Relaxed structures from a DFT study of N on O's site in amorphous Ga-Zn oxide (Ga:Zn = 5:1)

They can include metastable forms and reference structures, such as a clean host or a free molecule. Learned potentials proposed many of the starting structures, and made any amorphous part.

A periodic cell (Ga60NO101Zn12, charge -1), relaxed in r2SCAN:
174
Lattice="12.8299 0 0 0 12.8299 0 0 0 12.8299" pbc="T T T"
Ga 1.132 7.583 0.012
O 9.507 8.545 0.034
O 10.035 12.328 0.01
O 10.065 4.657 0.139
Ga 5.393 3.669 0.173
O 12.125 6.647 0.303
O 0.093 4.049 0.415
Ga 5.544 6.957 0.397
Ga 11.199 8.241 0.529
O 3.241 3.324 0.625
Ga 0.26 2.205 0.697
O 0.03 11.622 0.705
O 3.951 0.676 0.812
O 4.809 5.307 0.868
O 4.198 8.053 0.94
O 11.394 1.531 0.993
Ga 8.525 4.059 0.955
Ga 7.15 1.28 1.114
Ga 3.778 11.77 1.052
Ga 2.982 5.088 1.181
O 5.527 11.057 1.166
Ga 8.823 11.418 1.248
O 8.803 2.241 1.312
Ga 11.615 5.064 1.273
Ga 8.401 8.295 1.448
O 5.915 2.559 1.534
O 2.749 10.345 1.524
Ga 11.508 12.565 1.489
O 6.878 7.227 1.605
Ga 3.13 1.89 1.809
Zn 0.799 10.006 1.77
O 1.501 7.973 1.909
O 7.561 12.614 2.087
O 1.332 1.739 2.246
O 7.99 9.959 2.167
O 11.277 8.791 2.321
O 9.16 6.958 2.534
O 10.291 11.513 2.461
O 7.973 4.505 2.606
Zn 3.471 8.767 2.566
Zn 10.248 2.181 2.669
O 11.083 3.9 2.714
O 2.203 5.173 2.84
Ga 6.526 11.014 2.814
O 12.098 6.151 2.955
Ga 7.415 6.193 3.144
Ga 1.066 6.652 3.119
Zn 6.395 3.444 3.244
O 12.025 0.51 3.348
O 3.721 2.461 3.447
Ga 10.652 7.457 3.454
O 12.814 10.464 3.507
O 4.55 12.37 3.528
O 5.368 9.765 3.72
Ga 10.964 10.268 3.658
Ga 0.869 1.04 3.934
O 5.935 5.148 3.939
O 9.462 1.135 4.21
O 6.416 1.775 4.225
Zn 2.335 3.735 4.184
O 2.769 9.752 4.23
Ga 11.345 4.804 4.307
Ga 4.662 1.169 4.36
O 4.2 7.348 4.428
O 7.224 11.642 4.527
Ga 7.757 0.581 4.559
O 7.291 7.382 4.59
O 10.048 8.924 4.581
Ga 4.186 10.942 4.601
O 1.326 7.125 4.843
Ga 1.204 10.729 4.777
O 1.797 12.474 4.784
Ga 10.972 0.312 4.853
O 1.052 2.546 4.966
O 10.457 6.315 4.957
Ga 5.736 8.442 5.028
Ga 4.7 5.703 5.112
O 10.92 11.396 5.386
O 10.576 3.539 5.502
O 0.005 4.817 5.528
Ga 2.702 8.259 5.522
Ga 8.562 8.399 5.562
O 3.526 4.383 5.65
O 12.189 1.032 6.054
O 3.967 1.395 6.1
Ga 12.377 2.995 6.071
O 7.052 9.35 6.056
O 1.281 9.621 6.23
O 4.398 8.806 6.446
Ga 7.219 11.281 6.402
O 4.217 11.42 6.365
O 7.465 0.38 6.484
Ga 1.082 5.973 6.525
Zn 2.758 12.738 6.596
Ga 4.246 3.077 6.735
Ga 10.878 6.767 6.666
O 6.137 3.242 6.948
O 5.384 6.083 6.903
O 2.556 7.055 6.995
O 9.432 7.815 7.1
O 12.581 7.228 7.224
O 8.823 10.635 7.176
Ga 10.528 11.198 7.202
Ga 9.951 3.883 7.294
O 8.383 5.236 7.475
Ga 0.231 8.965 7.545
Ga 7.257 1.837 7.55
Ga 6.637 4.933 7.646
O 1.225 12.157 7.691
Ga 12.586 0.523 7.816
O 11.609 2.935 7.79
Ga 4.65 10.179 7.828
Ga 4.194 7.21 7.879
O 8.913 2.469 7.952
O 1.204 4.715 8.001
O 10.739 5.495 8.012
O 11.512 9.857 8.054
O 6.401 10.787 8.095
O 10.936 12.67 8.234
Ga 7.828 9.574 8.443
O 3.856 3.373 8.526
Ga 9.063 6.617 8.749
O 7.511 7.798 8.969
O 4.629 8.634 8.972
O 1.304 9.174 9.011
Ga 1.712 10.951 9.038
O 3.543 11.199 9.05
Ga 2.64 4.723 9.13
Zn 9.929 1.314 9.206
O 0.412 1.48 9.236
O 6.369 1.58 9.217
Zn 0.022 3.413 9.169
O 3.535 6.273 9.4
O 6.317 4.567 9.479
Zn 12.035 6.283 9.452
O 10.555 7.531 9.649
Ga 5.287 3.031 9.67
Ga 10.64 9.314 9.673
O 8.944 10.01 9.845
Zn 2.24 7.666 10.01
O 8.788 12.772 10.1
Zn 5.99 8.094 10.244
O 8.954 5.376 10.328
O 3.142 0.91 10.363
Ga 7.123 0.515 10.578
O 11.971 4.529 10.558
O 0.717 6.575 10.575
O 0.922 11.632 10.594
Ga 4.034 12.163 10.578
Ga 1.232 0.657 10.656
O 1.966 3.894 10.656
O 10.036 2.435 10.851
O 5.846 12.066 10.904
Ga 7.24 5.269 10.963
O 11.119 10.571 10.966
Ga 10.243 4.229 11.129
Ga 9.37 11.353 11.179
O 4.704 3.005 11.391
O 6.217 6.663 11.527
Ga 2.867 2.48 11.68
Ga 0.726 4.988 11.652
O 2.305 8.548 11.719
O 5.49 9.241 11.74
Ga 12.694 10.801 11.899
O 3.575 11.177 12.058
O 7.468 1.264 12.167
N 1.323 1.564 12.21
Ga 6.213 10.816 12.278
Zn 9.66 1.42 12.433
O 8.008 10.94 12.403
O 7.175 4.209 12.475
Ga 3.723 9.338 12.483
O 12.747 9.119 12.714
O 1.994 5.919 12.755

A periodic cell (Ga60NO101Zn12, charge -1), relaxed in HSE06:
174
Lattice="12.8299 0 0 0 12.8299 0 0 0 12.8299" pbc="T T T"
Ga 1.135 7.583 0.011
O 10.02 12.334 0.015
O 10.063 4.659 0.14
O 9.508 8.531 0.054
Ga 5.378 3.673 0.182
O 12.127 6.656 0.312
O 0.086 4.048 0.411
Ga 5.543 6.948 0.421
Ga 11.202 8.244 0.537
O 3.249 3.309 0.628
Ga 0.253 2.204 0.696
O 12.814 11.638 0.679
O 3.943 0.651 0.796
O 4.777 5.316 0.863
O 4.246 8.148 0.881
O 11.388 1.537 1.003
Ga 8.522 4.067 0.954
Ga 3.756 11.745 1.038
Ga 7.15 1.293 1.116
Ga 2.955 5.063 1.179
O 5.508 11.044 1.162
O 8.797 2.254 1.317
Ga 11.618 5.069 1.271
Ga 8.81 11.422 1.254
O 5.918 2.57 1.538
Ga 8.396 8.302 1.462
Ga 11.48 12.573 1.483
O 6.881 7.217 1.614
O 2.645 10.501 1.691
Ga 3.126 1.858 1.795
Zn 0.742 10.055 1.765
O 1.524 7.965 1.899
O 7.54 12.612 2.064
O 1.33 1.721 2.23
O 7.969 9.968 2.159
O 11.28 8.799 2.321
Zn 3.393 8.85 2.47
O 10.282 11.512 2.459
O 7.988 4.518 2.604
O 9.156 6.978 2.552
Zn 10.243 2.203 2.674
O 11.086 3.92 2.716
O 2.192 5.155 2.835
Ga 6.51 11.036 2.823
O 12.109 6.163 2.949
Ga 1.078 6.648 3.116
Ga 7.423 6.195 3.157
O 12.025 0.503 3.348
Zn 6.43 3.444 3.251
O 3.706 2.413 3.438
Ga 10.66 7.465 3.452
O 12.794 10.459 3.53
O 4.608 12.357 3.564
O 5.388 9.771 3.739
Ga 10.951 10.28 3.67
Ga 0.874 1.025 3.918
O 5.962 5.14 3.956
O 9.466 1.144 4.219
O 6.428 1.781 4.24
Zn 2.353 3.714 4.188
O 2.789 9.724 4.248
Ga 11.364 4.816 4.307
Ga 4.678 1.165 4.365
O 4.229 7.322 4.465
O 7.251 11.657 4.532
Ga 7.767 0.594 4.591
O 7.294 7.378 4.602
O 10.044 8.927 4.575
Ga 4.192 10.927 4.61
O 1.346 7.112 4.836
Ga 1.226 10.709 4.756
O 1.797 12.461 4.773
Ga 10.978 0.32 4.851
O 1.038 2.533 4.945
O 10.488 6.326 4.954
Ga 5.74 8.439 5.029
Ga 4.73 5.687 5.133
O 10.889 11.411 5.386
O 10.588 3.552 5.498
O 0.023 4.81 5.52
Ga 2.729 8.234 5.51
O 3.562 4.354 5.643
Ga 8.565 8.396 5.557
O 12.186 1.031 6.061
O 3.978 1.39 6.101
Ga 12.381 2.992 6.058
O 7.065 9.353 6.05
O 1.275 9.618 6.217
Ga 7.228 11.277 6.396
O 4.198 11.397 6.375
O 7.463 0.382 6.5
Ga 1.079 5.978 6.523
O 4.412 8.794 6.455
Zn 2.756 12.729 6.579
Ga 4.263 3.062 6.746
Ga 10.881 6.769 6.666
O 5.388 6.061 6.927
O 6.146 3.235 6.975
O 2.559 7.048 6.99
O 9.434 7.807 7.087
O 12.582 7.234 7.21
O 8.823 10.643 7.183
Ga 10.526 11.204 7.2
Ga 9.963 3.879 7.289
O 8.386 5.226 7.492
Ga 0.226 8.973 7.525
Ga 7.267 1.836 7.568
Ga 6.644 4.925 7.667
O 1.23 12.165 7.703
Ga 12.587 0.52 7.816
O 11.622 2.945 7.774
Ga 4.652 10.166 7.832
O 8.925 2.466 7.949
Ga 4.193 7.204 7.873
O 1.211 4.715 7.998
O 10.737 5.497 8.005
O 11.504 9.857 8.044
O 6.401 10.777 8.083
O 10.94 12.668 8.235
Ga 7.832 9.581 8.432
O 3.867 3.368 8.533
Ga 9.068 6.612 8.741
O 7.534 7.802 8.951
O 4.639 8.615 8.968
O 1.288 9.182 8.995
Ga 1.71 10.953 9.038
Ga 2.643 4.712 9.124
O 3.542 11.174 9.075
Zn 9.924 1.308 9.216
O 0.399 1.474 9.24
O 6.381 1.594 9.234
Zn 0.024 3.412 9.161
O 3.515 6.269 9.386
O 6.321 4.573 9.499
Zn 12.01 6.277 9.47
O 10.545 7.538 9.635
Ga 5.294 3.038 9.682
Ga 10.629 9.319 9.657
O 8.941 10.016 9.838
Zn 2.194 7.645 9.975
O 8.775 12.772 10.116
Zn 6.033 8.069 10.212
O 8.951 5.38 10.34
O 3.129 0.888 10.381
Ga 7.117 0.525 10.594
O 11.965 4.52 10.558
O 0.692 6.569 10.589
O 0.915 11.631 10.593
Ga 4.02 12.146 10.598
Ga 1.221 0.657 10.657
O 1.97 3.898 10.655
O 10.033 2.439 10.857
O 5.823 12.104 10.947
Ga 7.241 5.278 10.98
O 11.108 10.561 10.962
Ga 10.239 4.228 11.134
Ga 9.365 11.351 11.18
O 4.698 3.006 11.396
O 6.216 6.672 11.545
Ga 0.722 4.981 11.649
O 5.548 9.292 11.633
Ga 2.862 2.476 11.678
O 2.313 8.515 11.691
Ga 12.678 10.801 11.888
O 3.553 11.12 12.062
O 7.469 1.279 12.174
N 1.31 1.578 12.2
Ga 3.805 9.279 12.297
Ga 6.224 10.839 12.293
Zn 9.65 1.424 12.438
O 8.014 10.939 12.404
O 7.161 4.225 12.491
O 12.756 9.125 12.719
O 1.98 5.912 12.761
